Relaxed surfaces of AsThS (P4/nmm)

Miller indices refer to the conventional cell with roughly a = 4.0 Å, c = 8.3 Å. A slab's termination, or an adsorbate's site, needn't be the most stable one. Unless it was free, the lattice is the bulk crystal's, which may come from another functional.

A (001) slab (4 As, 4 S and 4 Th atoms), relaxed in r2SCAN+rVV10:
12
Lattice="4.0114 0 0 0 4.0114 0 0 0 30.0573" pbc="T T F"
S 3.009 3.009 7.743
Th 1.003 1.003 8.596
As 3.009 1.003 10.868
As 1.003 3.009 10.868
Th 3.009 3.009 13.19
S 1.003 1.003 13.928
S 3.009 3.009 16.13
Th 1.003 1.003 16.868
As 3.009 1.003 19.189
As 1.003 3.009 19.189
Th 3.009 3.009 21.461
S 1.003 1.003 22.314
